Relaxed point defects in Sc2Te3 (Fddd)

Each is one defect in a periodic cell, named by the atoms that it adds and removes. Nearby atoms may have rearranged, and its site needn't be the most stable one. Unless it was free, the lattice is the bulk crystal's, which may come from another functional.

One interstitial S atom (SSc24Te36), relaxed in r2SCAN+rVV10:
61
Lattice="0 -11.6613 0 0 -5.8307 12.3406 -12.3824 -5.8307 0" pbc="T T T"
Te -7.223 -13.123 0.817
Te -11.481 -13.15 0.862
Te -3.025 -13.135 0.931
Sc -11.349 -16.069 1.008
Sc -7.236 -10.224 1.007
Te -11.342 -7.318 0.992
Te -7.21 -7.297 1.013
Sc -3.077 -4.395 1.029
Te -3.09 -7.317 1.055
Sc -9.424 -13.108 2.81
Sc -5.071 -13.139 2.86
Te -9.256 -16.045 3.033
Sc -1.007 -13.126 3.041
Te -9.366 -10.219 3.019
Te -5.132 -10.239 3.042
Te -1.064 -10.219 3.043
Te -5.191 -4.393 3.046
Sc -9.276 -7.311 3.069
Sc -5.182 -7.319 3.081
Sc -1.041 -7.299 3.081
Te -1.007 -4.385 3.068
S -7.271 -13.034 4.048
Sc -7.262 -10.569 5.05
Te -11.361 -18.971 5.094
Sc -11.343 -16.055 5.054
Te -11.307 -13.139 5.055
Te -3.186 -13.124 5.06
Te -7.233 -7.469 5.104
Te -3.098 -7.305 5.122
Sc -3.116 -4.382 5.087
Te -7.607 -13.157 6.471
Te -1.032 -10.215 7.145
Sc -9.281 -18.975 7.173
Te -9.305 -16.125 7.181
Te -5.125 -16.056 7.214
Te -5.126 -10.215 7.183
Te -9.319 -10.144 7.197
Sc -1.002 -7.3 7.166
Te -1.024 -4.379 7.155
Sc -4.958 -13.13 7.385
Te -11.405 -18.961 9.181
Te -7.179 -18.954 9.195
Sc -11.361 -16.066 9.19
Sc -3.061 -16.065 9.222
Te -11.281 -13.139 9.176
Sc -11.341 -10.214 9.219
Sc -7.203 -10.171 9.22
Sc -3.084 -10.206 9.23
Te -3.086 -7.305 9.207
Sc -7.215 -16.086 9.265
Te -2.941 -13.139 9.377
Te -7.258 -13.114 9.462
Sc -9.324 -18.953 11.197
Sc -0.966 -7.322 11.198
Te -1.014 -16.081 11.271
Te -9.308 -16.036 11.266
Te -5.143 -16.049 11.288
Sc -5.072 -13.126 11.344
Te -9.286 -10.203 11.268
Te -5.133 -10.204 11.289
Te -1.017 -10.223 11.275

One interstitial S atom (SSc24Te36, charge -1, atomic moments summing to 0.7 μB), loosely relaxed in r2SCAN+rVV10:
61
Lattice="0 -11.6613 0 0 -5.8307 12.3406 -12.3824 -5.8307 0" pbc="T T T"
Te -3.51 -13.53 0.836
Te -11.38 -13.159 1.034
Te -7.275 -13.147 1.04
Te -3.03 -7.476 1.04
Te -11.288 -7.353 1.017
Te -7.169 -7.31 1.027
Sc -11.731 -16.115 1.123
S -1.877 -11.368 1.135
Sc -7.182 -10.229 1.057
Sc -3.024 -4.622 1.052
Sc -1.181 -12.97 2.882
Te -9.328 -16.039 2.981
Sc -5.251 -13.197 3.129
Sc -9.321 -13.137 3.074
Te -5.075 -10.281 3.069
Te -9.272 -10.203 3.07
Sc -9.278 -7.272 3.096
Sc -5.11 -7.347 3.071
Te -5.175 -4.462 3.073
Te -0.984 -4.32 3.073
Sc -0.961 -7.204 3.153
Te -1 -10.047 3.559
Te -11.332 -18.92 5.113
Te -3.119 -13.123 5.088
Sc -7.162 -10.202 5.078
Te -7.18 -7.289 5.112
Sc -3.072 -4.377 5.086
Sc -11.155 -16.013 5.223
Te -11.268 -13.052 5.197
Te -7.253 -13.132 5.163
Te -3.073 -7.271 5.168
Te -9.201 -10.189 7.129
Te -0.985 -4.361 7.121
Sc -9.258 -18.928 7.184
Te -5.149 -16.026 7.174
Sc -5.145 -13.112 7.218
Te -5.14 -10.198 7.214
Te -9.184 -15.996 7.262
Te -0.963 -10.183 7.257
Sc -0.985 -7.263 7.263
Sc -11.199 -10.214 9.134
Te -11.32 -18.898 9.199
Sc -3.054 -16.012 9.154
Te -3.042 -13.094 9.214
Te -3.106 -7.248 9.249
Te -7.171 -18.962 9.251
Sc -7.152 -16.054 9.312
Sc -11.303 -15.991 9.283
Te -11.347 -13.084 9.337
Te -7.219 -13.138 9.267
Sc -7.225 -10.215 9.271
Sc -3.058 -10.179 9.276
Te -0.864 -15.759 10.972
Sc -9.292 -18.98 11.26
Te -5.082 -16.085 11.31
Te -9.236 -16.046 11.33
Sc -5.109 -13.174 11.281
Te -5.14 -10.282 11.306
Te -9.297 -10.212 11.308
Te -1.013 -10.108 11.312
Sc -1.145 -7.058 11.453

One interstitial Na atom (NaSc48Te72, charge +1), relaxed in r2SCAN+rVV10:
121
Lattice="-8.2549 -5.8307 12.3406 8.2549 -5.8307 12.3406 4.1275 11.6613 12.3406" pbc="T T T"
Sc -1.022 -1.448 3.078
Sc 1.031 1.459 5.114
Te 1.024 -1.465 5.153
Sc 3.086 -1.453 7.244
Te -1.035 1.452 7.196
Te 3.105 1.463 7.194
Sc -3.106 -4.366 9.25
Sc 1.041 1.452 9.235
Te 1.081 4.37 9.241
Sc 1.034 -4.368 9.302
Sc 5.162 -4.371 9.258
Te -3.064 -1.457 9.258
Te 0.996 -1.458 9.267
Te 5.19 -1.457 9.259
Te -5.162 -4.383 11.311
Te -1.048 -4.355 11.326
Te 3.104 -4.367 11.332
Te 7.222 -4.371 11.316
Sc 3.102 -1.443 11.288
Te -1.022 1.445 11.306
Te 3.093 1.473 11.313
Te 3.111 7.28 11.303
Sc -7.225 -4.377 13.401
Sc 1.032 -4.298 13.404
Te -3.094 -1.504 13.365
Te 5.164 -1.458 13.37
Te 1.029 -1.414 13.374
Sc -3.098 1.383 13.382
Sc 5.161 1.461 13.395
Te 1.04 4.37 13.371
Te 5.158 4.383 13.367
Sc 1.086 7.289 13.405
Sc -5.172 -7.285 15.448
Sc -1.055 -7.256 15.444
Te -5.128 -4.379 15.428
Te -1.066 -4.361 15.432
Te 3.129 -4.355 15.431
Te 7.188 -4.372 15.426
Sc -5.166 -1.475 15.411
Sc -1.033 -1.457 15.445
Sc 7.225 -1.457 15.436
Sc 3.103 -1.439 15.42
Te -0.997 1.448 15.414
Te 3.063 1.467 15.425
Te 7.261 1.459 15.419
Sc -1.008 4.345 15.432
Sc 3.11 4.375 15.441
Sc 7.216 4.367 15.414
Te 3.15 7.293 15.442
Sc 3.124 -7.252 15.464
Sc -3.1 1.452 17.426
Sc 5.164 1.457 17.44
Te -3.104 -7.283 17.498
Te 1.035 -7.297 17.481
Te 5.178 -7.271 17.501
Sc 1.033 -4.366 17.464
Te -3.104 -1.465 17.481
Te 5.158 -1.462 17.485
Te 9.292 -1.45 17.482
Te 1.034 -1.447 17.485
Te 1.039 4.371 17.493
Te 5.169 4.38 17.491
Sc 1.088 7.297 17.511
Te -1.039 -4.383 19.535
Te 3.101 -4.363 19.539
Te 3.088 1.449 19.522
Te -5.151 1.452 19.511
Te -1.041 1.466 19.509
Te 7.234 1.466 19.524
Te -1.031 7.284 19.537
Sc 3.096 -7.286 19.576
Sc -1.037 -1.466 19.562
Sc 7.228 -1.462 19.559
Sc 3.106 4.37 19.574
Te 3.118 7.296 19.564
Te 7.202 7.277 19.566
Sc 5.16 1.454 21.538
Sc 1.03 -10.204 21.607
Te 0.995 -7.29 21.592
Sc -3.095 -4.373 21.609
Sc 1.028 -4.376 21.58
Sc 5.159 -4.377 21.603
Te -3.132 -1.457 21.589
Te 1.06 -1.456 21.589
Te 5.134 -1.454 21.601
Sc -3.096 1.456 21.57
Sc 0.98 1.452 21.553
Sc 9.34 1.458 21.554
Te -3.06 4.372 21.588
Te 0.992 4.375 21.586
Te 5.188 4.368 21.618
Te 9.26 4.37 21.597
Sc 3.087 -7.295 23.619
Sc -1.039 -1.46 23.614
Sc 7.254 -1.482 23.598
Te -1.046 1.466 23.641
Te 3.027 1.458 23.59
Te 7.292 1.46 23.587
Sc 3.066 4.398 23.612
Sc 11.36 4.375 23.62
Te -1.026 -4.374 23.652
Te 3.093 -4.372 23.65
Te 1.027 -7.29 25.706
Te 1.032 -1.456 25.705
Te 5.167 -1.544 25.712
Sc 0.978 1.459 25.746
Na 5.168 1.461 25.691
Te -3.091 4.363 25.71
Te 1.025 4.377 25.721
Te 9.286 4.373 25.713
Te 5.153 4.462 25.724
Te 3.057 -4.388 27.751
Sc 3.067 -1.489 27.793
Te -1.084 1.457 27.784
Te 3.052 1.457 27.826
Te 7.269 1.46 27.827
Te 1.017 -1.473 29.835
Te 5.156 -1.45 29.809
Sc 0.976 1.455 29.851
Sc 3.098 -1.449 31.91
Te 3.091 1.469 31.882

One interstitial Al atom (AlSc48Te72, charge +3), relaxed in r2SCAN+rVV10:
121
Lattice="-8.2549 -5.8307 12.3406 8.2549 -5.8307 12.3406 4.1275 11.6613 12.3406" pbc="T T T"
Te 1.029 -1.447 5.154
Sc 1.065 1.465 5.189
Sc 3.109 -1.469 7.233
Te -1.043 1.447 7.194
Te 3.099 1.46 7.209
Te -3.063 -1.458 9.256
Te 0.997 -1.48 9.252
Te 5.181 -1.462 9.269
Sc 1.005 1.472 9.25
Te 1.06 4.369 9.257
Te -5.165 -4.381 11.29
Te -1.027 -4.365 11.291
Sc 3.048 -1.413 11.255
Te -1.033 1.446 11.314
Te 3.097 1.472 11.321
Te 3.093 7.276 11.313
Te 3.16 -4.369 11.373
Te 7.155 -4.377 11.37
Sc -7.141 -4.371 13.399
Sc 0.949 -4.372 13.403
Al 5.158 -4.372 13.365
Te 5.154 -1.558 13.389
Te -3.093 -1.47 13.366
Te 1.023 -1.455 13.376
Sc -3.099 1.455 13.406
Sc 5.182 1.519 13.372
Te 1.033 4.356 13.364
Te 5.165 4.384 13.369
Sc 1.008 7.222 13.352
Te 3.172 -4.386 15.35
Te 7.147 -4.358 15.347
Sc -5.149 -7.291 15.432
Sc -5.143 -1.435 15.413
Sc -1.047 -1.447 15.437
Te -0.993 1.453 15.428
Te 3.085 1.455 15.399
Te 7.256 1.474 15.41
Sc -1.046 4.338 15.418
Sc 3.098 4.372 15.447
Sc 7.242 4.402 15.42
Te 3.112 7.29 15.382
Te -5.14 -4.367 15.459
Te -1.054 -4.375 15.462
Sc 3.048 -1.406 15.46
Sc 7.28 -1.376 15.486
Sc 3.142 10.158 15.452
Sc 1.028 7.281 17.428
Te -3.096 -7.289 17.483
Te 1.017 -7.281 17.5
Te 5.154 -7.291 17.47
Sc 0.995 -4.37 17.531
Te -3.099 -1.461 17.488
Te 1.03 -1.463 17.496
Te 5.164 -1.464 17.47
Te 9.306 -1.459 17.504
Sc -3.096 1.458 17.455
Sc 5.165 1.46 17.466
Te 1.033 4.366 17.478
Te 5.163 4.38 17.478
Te 3.103 -4.362 19.532
Te 3.091 1.445 19.529
Te -5.156 1.452 19.537
Te -1.023 1.471 19.535
Te 7.227 1.465 19.537
Te -1.032 7.283 19.522
Te 3.093 7.293 19.524
Te 7.205 7.274 19.522
Sc 3.105 -7.277 19.576
Te -1.041 -4.374 19.551
Sc 7.212 -1.453 19.577
Sc -1.047 -1.438 19.582
Sc 3.095 4.356 19.559
Sc 9.287 7.279 21.49
Sc 1.069 -10.18 21.552
Te 0.997 -7.289 21.6
Sc -3.091 -4.367 21.621
Sc 1.046 -4.363 21.596
Sc 5.156 -4.372 21.619
Te -3.13 -1.459 21.604
Te 1.066 -1.458 21.59
Te 5.119 -1.459 21.595
Sc -3.077 1.447 21.571
Sc 1.035 1.459 21.606
Sc 5.149 1.451 21.577
Sc 9.286 1.453 21.591
Te -3.055 4.395 21.591
Te 1.002 4.374 21.589
Te 5.197 4.375 21.596
Te 9.269 4.38 21.603
Sc 1.031 7.284 21.574
Sc 5.118 7.258 21.552
Sc 3.1 -7.276 23.624
Sc 7.207 -1.468 23.619
Sc -1.011 -1.443 23.621
Te 3.102 1.451 23.649
Te 7.219 1.465 23.645
Sc 11.398 4.325 23.586
Sc 3.09 4.361 23.618
Te -1.027 -4.383 23.654
Te 3.093 -4.362 23.656
Te -1.033 1.467 23.651
Te 1.032 -7.292 25.715
Te 1.041 -1.455 25.709
Te 5.154 -1.461 25.711
Sc 1.036 1.46 25.727
Te -3.088 4.372 25.712
Te 1.027 4.387 25.708
Te 5.157 4.377 25.715
Te 9.293 4.474 25.722
Te 7.191 1.442 27.738
Sc 3.08 4.358 27.75
Te 3.06 -4.369 27.773
Sc 3.098 -1.46 27.775
Te -1.07 1.466 27.759
Te 3.135 1.456 27.761
Sc 7.168 4.297 27.819
Te 1.03 -1.466 29.823
Te 5.167 -1.451 29.822
Sc 1.036 1.452 29.76
Sc 3.101 -1.467 31.895
Te 3.111 1.468 31.864

One interstitial Al atom (AlSc48Te72, charge +1), relaxed in r2SCAN+rVV10:
121
Lattice="-8.2549 -5.8307 12.3406 8.2549 -5.8307 12.3406 4.1275 11.6613 12.3406" pbc="T T T"
Te 1.041 -1.457 5.153
Sc 1.071 1.463 5.17
Sc 3.107 -1.461 7.234
Te -1.041 1.453 7.192
Te 3.104 1.461 7.218
Te 0.985 -1.458 9.239
Sc 1.016 1.466 9.248
Te -3.068 -1.46 9.253
Te 5.186 -1.459 9.269
Te 1.063 4.372 9.257
Te -5.158 -4.376 11.295
Te -1.036 -4.366 11.296
Te 7.209 -4.407 11.305
Te 3.106 -4.349 11.298
Sc 3.051 -1.409 11.259
Te -1.035 1.453 11.31
Te 3.084 1.485 11.322
Te 3.102 7.259 11.308
Sc -7.162 -4.378 13.4
Sc 0.971 -4.364 13.4
Al 5.157 -4.373 13.357
Te -3.096 -1.465 13.367
Te 5.133 -1.478 13.398
Te 1.015 -1.445 13.376
Sc -3.097 1.457 13.399
Sc 5.157 1.514 13.392
Te 1.033 4.347 13.372
Te 5.16 4.393 13.376
Sc 1.034 7.227 13.374
Sc -5.145 -7.292 15.436
Te -5.121 -4.37 15.444
Te -1.074 -4.372 15.443
Te 3.113 -4.369 15.416
Te 7.206 -4.365 15.415
Sc -5.154 -1.445 15.412
Sc -1.046 -1.449 15.442
Te -0.998 1.452 15.424
Te 3.069 1.472 15.422
Te 7.25 1.473 15.418
Sc -1.036 4.351 15.418
Sc 3.097 4.373 15.448
Sc 7.232 4.391 15.421
Te 3.124 7.279 15.407
Sc 3.135 10.161 15.444
Sc 3.05 -1.409 15.457
Sc 7.257 -1.398 15.478
Sc 1.031 7.287 17.433
Te -3.089 -7.287 17.485
Te 1.015 -7.287 17.495
Te 5.156 -7.281 17.477
Sc 0.985 -4.368 17.51
Te -3.105 -1.462 17.485
Te 1.019 -1.451 17.502
Te 5.159 -1.464 17.486
Te 9.304 -1.45 17.501
Sc -3.093 1.46 17.455
Sc 5.16 1.461 17.463
Te 1.026 4.367 17.485
Te 5.165 4.38 17.486
Te 3.09 -4.368 19.538
Te 3.095 1.448 19.541
Te -5.156 1.45 19.541
Te -1.021 1.463 19.535
Te 7.228 1.469 19.54
Te -1.03 7.277 19.519
Te 3.089 7.294 19.518
Te 7.202 7.279 19.517
Sc 3.098 -7.288 19.571
Te -1.049 -4.379 19.555
Sc -1.049 -1.451 19.587
Sc 7.217 -1.451 19.579
Sc 3.096 4.363 19.564
Sc 9.288 7.28 21.5
Te 0.997 -7.295 21.598
Sc -3.094 -4.371 21.63
Sc 1.03 -4.371 21.596
Sc 5.155 -4.371 21.609
Te -3.135 -1.459 21.61
Te 1.061 -1.462 21.596
Te 5.123 -1.456 21.599
Sc -3.085 1.453 21.578
Sc 1.032 1.455 21.608
Sc 5.161 1.457 21.583
Sc 9.287 1.454 21.601
Te -3.041 4.375 21.576
Te 1.004 4.374 21.595
Te 5.195 4.381 21.598
Te 9.265 4.369 21.599
Sc 1.03 7.285 21.569
Sc 5.117 7.282 21.558
Sc 3.096 -7.279 23.622
Sc -1.027 -1.453 23.625
Sc 7.218 -1.46 23.62
Sc 11.397 4.321 23.587
Sc 3.094 4.366 23.619
Te -1.03 -4.381 23.667
Te 3.091 -4.365 23.654
Te -1.033 1.463 23.653
Te 3.102 1.454 23.651
Te 7.226 1.465 23.653
Te 1.025 -7.292 25.709
Te 1.035 -1.463 25.71
Te 5.16 -1.457 25.711
Sc 1.035 1.457 25.733
Te -3.08 4.362 25.714
Te 1.032 4.382 25.708
Te 5.164 4.379 25.708
Te 9.308 4.39 25.725
Te 7.194 1.444 27.745
Sc 3.089 4.367 27.75
Te 3.064 -4.371 27.766
Sc 3.098 -1.457 27.775
Te -1.062 1.463 27.763
Te 3.132 1.459 27.762
Sc 7.189 4.319 27.809
Te 1.034 -1.465 29.824
Te 5.164 -1.45 29.823
Sc 1.035 1.454 29.78
Sc 3.102 -1.465 31.902
Te 3.116 1.466 31.858
Sc 5.196 1.462 33.901

One interstitial Al atom (AlSc48Te72, charge +2, atomic moments summing to 0.6 μB), relaxed in r2SCAN+rVV10:
121
Lattice="-8.2549 -5.8307 12.3406 8.2549 -5.8307 12.3406 4.1275 11.6613 12.3406" pbc="T T T"
Te 1.033 -1.453 5.154
Sc 1.063 1.464 5.171
Sc 3.108 -1.463 7.233
Te -1.04 1.45 7.188
Te 3.098 1.459 7.21
Te 0.988 -1.468 9.241
Sc 1.012 1.47 9.245
Te -3.065 -1.461 9.252
Te 5.187 -1.462 9.268
Te 1.065 4.372 9.255
Te -5.162 -4.377 11.293
Te -1.03 -4.367 11.295
Te 3.13 -4.363 11.332
Te 7.188 -4.382 11.332
Sc 3.051 -1.409 11.252
Te -1.031 1.451 11.309
Te 3.089 1.478 11.32
Te 3.099 7.271 11.309
Sc -7.149 -4.372 13.4
Sc 0.959 -4.372 13.4
Al 5.16 -4.373 13.362
Te -3.093 -1.467 13.366
Te 1.025 -1.453 13.374
Te 5.15 -1.511 13.385
Sc -3.095 1.457 13.398
Sc 5.169 1.51 13.38
Te 1.032 4.357 13.371
Te 5.162 4.383 13.372
Sc 1.023 7.232 13.367
Sc -5.146 -7.293 15.434
Te 3.142 -4.379 15.39
Te 7.178 -4.363 15.39
Sc -5.146 -1.44 15.411
Sc -1.045 -1.449 15.438
Te -0.994 1.448 15.424
Te 3.081 1.462 15.409
Te 7.251 1.474 15.412
Sc -1.04 4.343 15.417
Sc 3.098 4.371 15.445
Sc 7.236 4.396 15.417
Te 3.113 7.285 15.399
Sc 3.135 10.157 15.447
Te -5.129 -4.369 15.452
Te -1.063 -4.375 15.451
Sc 3.054 -1.407 15.456
Sc 7.27 -1.387 15.481
Sc 1.03 7.283 17.443
Te -3.092 -7.287 17.484
Te 1.011 -7.287 17.5
Te 5.155 -7.284 17.47
Sc 0.997 -4.374 17.512
Te -3.1 -1.464 17.483
Te 1.027 -1.461 17.497
Te 5.163 -1.466 17.478
Te 9.306 -1.456 17.503
Sc -3.092 1.459 17.453
Sc 5.163 1.461 17.466
Te 1.03 4.365 17.479
Te 5.165 4.378 17.48
Te -1.043 -4.38 19.547
Te 3.095 -4.368 19.532
Te 3.097 1.447 19.538
Te -5.155 1.455 19.543
Te -1.021 1.465 19.536
Te 7.23 1.466 19.538
Te -1.035 7.278 19.525
Te 3.098 7.294 19.524
Te 7.202 7.278 19.519
Sc 3.101 -7.287 19.573
Sc 7.216 -1.452 19.581
Sc -1.048 -1.449 19.587
Sc 3.097 4.361 19.563
Sc 9.288 7.281 21.492
Te 0.997 -7.297 21.598
Sc -3.092 -4.369 21.621
Sc 1.035 -4.371 21.593
Sc 5.156 -4.371 21.611
Te -3.136 -1.46 21.609
Te 1.064 -1.463 21.592
Te 5.122 -1.456 21.596
Sc -3.079 1.448 21.576
Sc 1.035 1.454 21.608
Sc 5.159 1.457 21.582
Sc 9.285 1.452 21.598
Te -3.048 4.385 21.584
Te 1.005 4.374 21.593
Te 5.198 4.384 21.597
Te 9.266 4.373 21.598
Sc 1.032 7.284 21.566
Sc 5.123 7.273 21.562
Sc 3.1 -7.275 23.621
Sc -1.022 -1.451 23.622
Sc 7.216 -1.462 23.618
Sc 11.394 4.325 23.585
Sc 3.092 4.361 23.617
Te -1.029 -4.383 23.661
Te 3.092 -4.364 23.654
Te -1.034 1.463 23.651
Te 3.103 1.452 23.652
Te 7.226 1.466 23.651
Te 1.029 -7.291 25.711
Te 1.037 -1.462 25.708
Te 5.161 -1.458 25.709
Sc 1.034 1.457 25.731
Te -3.088 4.368 25.713
Te 1.028 4.384 25.708
Te 5.162 4.375 25.71
Te 9.293 4.423 25.721
Te 7.196 1.44 27.746
Sc 3.083 4.361 27.748
Te 3.066 -4.372 27.765
Sc 3.099 -1.459 27.773
Te -1.067 1.465 27.763
Te 3.132 1.457 27.763
Sc 7.175 4.306 27.817
Te 1.033 -1.464 29.823
Te 5.164 -1.451 29.824
Sc 1.034 1.453 29.77
Sc 3.102 -1.464 31.896
Te 3.116 1.472 31.86
Sc 5.192 1.47 33.902

One interstitial Ni atom (NiSc24Te36, charge +2, atomic moments summing to 1.8 μB), relaxed in r2SCAN+rVV10:
61
Lattice="0 -11.6613 0 0 -5.8307 12.3406 -12.3824 -5.8307 0" pbc="T T T"
Te -11.35 -13.106 1.03
Te -7.219 -13.118 1.025
Te -3.091 -13.034 1.032
Sc -7.267 -10.198 1.049
Ni -3.096 -10.226 1.01
Te -3.094 -7.365 1.032
Te -11.347 -7.288 1.024
Te -7.224 -7.277 1.03
Sc -3.093 -4.377 1.011
Sc -11.303 -16.028 1.055
Te -5.058 -10.212 2.999
Te -1.126 -10.193 3.002
Te -5.174 -4.38 3.04
Te -1.015 -4.363 3.042
Te -9.274 -16.031 3.111
Sc -5.193 -13.152 3.123
Sc -9.283 -13.115 3.063
Sc -0.994 -13.131 3.095
Te -9.3 -10.199 3.108
Sc -9.287 -7.286 3.094
Sc -5.183 -7.268 3.094
Sc -0.998 -7.251 3.127
Te -11.355 -18.94 5.149
Sc -11.349 -16.03 5.147
Te -7.23 -13.108 5.149
Te -3.095 -13.114 5.126
Sc -7.224 -10.2 5.145
Te -7.219 -7.294 5.146
Te -3.094 -7.289 5.129
Sc -3.095 -4.37 5.102
Te -11.343 -13.123 5.152
Sc -9.284 -18.947 7.241
Te -9.281 -16.027 7.199
Te -5.174 -16.041 7.188
Sc -5.149 -13.119 7.228
Te -9.287 -10.206 7.199
Te -5.151 -10.194 7.19
Te -1.039 -10.206 7.188
Sc -1.037 -7.284 7.233
Te -1.013 -4.361 7.187
Sc -7.232 -16.055 9.248
Sc -11.356 -16.03 9.236
Sc -3.092 -16.027 9.18
Sc -11.342 -10.183 9.249
Sc -7.215 -10.202 9.238
Te -11.393 -18.948 9.259
Te -7.177 -18.945 9.263
Te -11.31 -13.098 9.255
Te -7.258 -13.133 9.252
Te -3.063 -13.116 9.26
Sc -3.096 -10.199 9.257
Te -3.125 -7.276 9.261
Sc -9.288 -18.948 11.28
Te -9.278 -16.02 11.295
Sc -5.184 -13.091 11.258
Te -9.297 -10.213 11.294
Te -5.158 -10.181 11.317
Te -1.031 -10.216 11.316
Sc -1.009 -7.306 11.259
Te -5.082 -16.032 11.371
Te -1.108 -16.024 11.376

One interstitial Ni atom (NiSc24Te36, charge +4, atomic moments summing to 3.1 μB), relaxed in r2SCAN+rVV10:
61
Lattice="0 -11.6613 0 0 -5.8307 12.3406 -12.3824 -5.8307 0" pbc="T T T"
Te -11.354 -13.106 1.027
Te -7.214 -13.128 1.021
Te -3.091 -13.025 1.031
Sc -7.26 -10.202 1.048
Ni -3.098 -10.208 0.995
Te -3.092 -7.376 1.027
Te -11.343 -7.294 1.022
Te -7.226 -7.278 1.026
Sc -3.089 -4.373 1.01
Sc -11.305 -16.033 1.056
Te -5.055 -10.212 3
Te -1.128 -10.191 3.006
Te -5.178 -4.382 3.036
Te -1.01 -4.362 3.041
Te -9.267 -16.034 3.109
Sc -5.194 -13.157 3.122
Sc -9.284 -13.116 3.066
Sc -0.999 -13.128 3.099
Te -9.303 -10.201 3.101
Sc -9.288 -7.29 3.095
Sc -5.186 -7.267 3.096
Sc -0.997 -7.25 3.125
Sc -11.35 -16.026 5.145
Te -3.098 -13.109 5.132
Sc -7.228 -10.204 5.146
Te -7.216 -7.292 5.147
Te -3.097 -7.291 5.136
Sc -3.098 -4.369 5.1
Te -11.358 -18.944 5.152
Te -11.338 -13.116 5.155
Te -7.233 -13.116 5.154
Sc -9.281 -18.946 7.238
Te -9.277 -16.024 7.193
Te -5.173 -16.047 7.183
Sc -5.149 -13.122 7.228
Te -9.288 -10.21 7.196
Te -5.15 -10.193 7.19
Te -1.041 -10.207 7.189
Sc -1.031 -7.281 7.227
Te -1.011 -4.357 7.18
Sc -7.233 -16.052 9.241
Sc -11.353 -16.026 9.234
Sc -3.093 -16.027 9.185
Sc -11.341 -10.182 9.242
Sc -7.216 -10.2 9.242
Te -11.393 -18.944 9.259
Te -7.177 -18.948 9.267
Te -11.31 -13.095 9.261
Te -7.262 -13.134 9.253
Te -3.06 -13.119 9.262
Sc -3.096 -10.2 9.259
Te -3.128 -7.278 9.257
Sc -9.291 -18.943 11.282
Te -9.282 -16.013 11.301
Sc -5.184 -13.09 11.264
Te -9.296 -10.213 11.3
Te -5.163 -10.181 11.325
Te -1.028 -10.215 11.318
Sc -1.012 -7.305 11.264
Te -5.082 -16.038 11.37
Te -1.106 -16.02 11.378

One interstitial Ni atom (NiSc24Te36, charge +1, atomic moments summing to 0.8 μB), loosely relaxed in r2SCAN+rVV10:
61
Lattice="0 -11.6613 0 0 -5.8307 12.3406 -12.3824 -5.8307 0" pbc="T T T"
Te -11.338 -13.114 1.038
Te -7.236 -13.116 1.013
Te -3.107 -13.099 1.036
Sc -7.21 -10.174 1.049
Te -11.373 -7.299 1.031
Te -7.223 -7.264 1.027
Te -3.087 -7.325 1.021
Sc -2.993 -4.445 1.048
Ni -5.148 -2.93 1.03
Sc -11.351 -16.038 1.054
Te -9.256 -16.044 3.079
Sc -9.299 -13.138 3.101
Sc -1.026 -13.129 3.105
Te -9.307 -10.22 3.069
Te -5.126 -10.187 3.091
Te -1.071 -10.218 3.077
Sc -9.298 -7.299 3.092
Sc -5.154 -7.308 3.063
Sc -1.029 -7.307 3.101
Te -5.201 -4.361 3.108
Te -0.979 -4.381 3.106
Sc -5.169 -13.05 3.192
Te -11.349 -18.957 5.142
Sc -11.352 -16.04 5.104
Te -11.359 -13.124 5.143
Sc -7.231 -10.192 5.117
Te -7.221 -7.271 5.126
Te -3.106 -7.273 5.134
Sc -3.07 -4.352 5.135
Te -7.253 -13.109 5.173
Te -3.078 -13.103 5.176
Sc -9.284 -18.944 7.224
Te -9.278 -16.029 7.185
Te -5.16 -16.033 7.196
Sc -5.166 -13.112 7.249
Te -9.312 -10.2 7.175
Te -5.161 -10.194 7.21
Te -1.026 -10.203 7.189
Sc -1.034 -7.287 7.227
Te -1.02 -4.367 7.208
Te -11.405 -18.946 9.232
Sc -11.332 -16.032 9.225
Sc -3.094 -16.025 9.236
Te -11.304 -13.117 9.24
Sc -7.268 -10.193 9.209
Sc -3.068 -10.189 9.241
Te -7.197 -18.948 9.254
Sc -7.234 -16.033 9.263
Te -7.255 -13.111 9.272
Te -3.073 -13.104 9.274
Sc -11.355 -10.203 9.269
Te -3.128 -7.284 9.255
Sc -9.328 -18.954 11.244
Sc -1.011 -7.294 11.248
Te -5.163 -16.061 11.304
Te -9.288 -16.038 11.318
Te -1.042 -16.04 11.316
Sc -5.168 -13.153 11.298
Te -9.289 -10.207 11.306
Te -5.171 -10.209 11.289
Te -1.011 -10.212 11.289
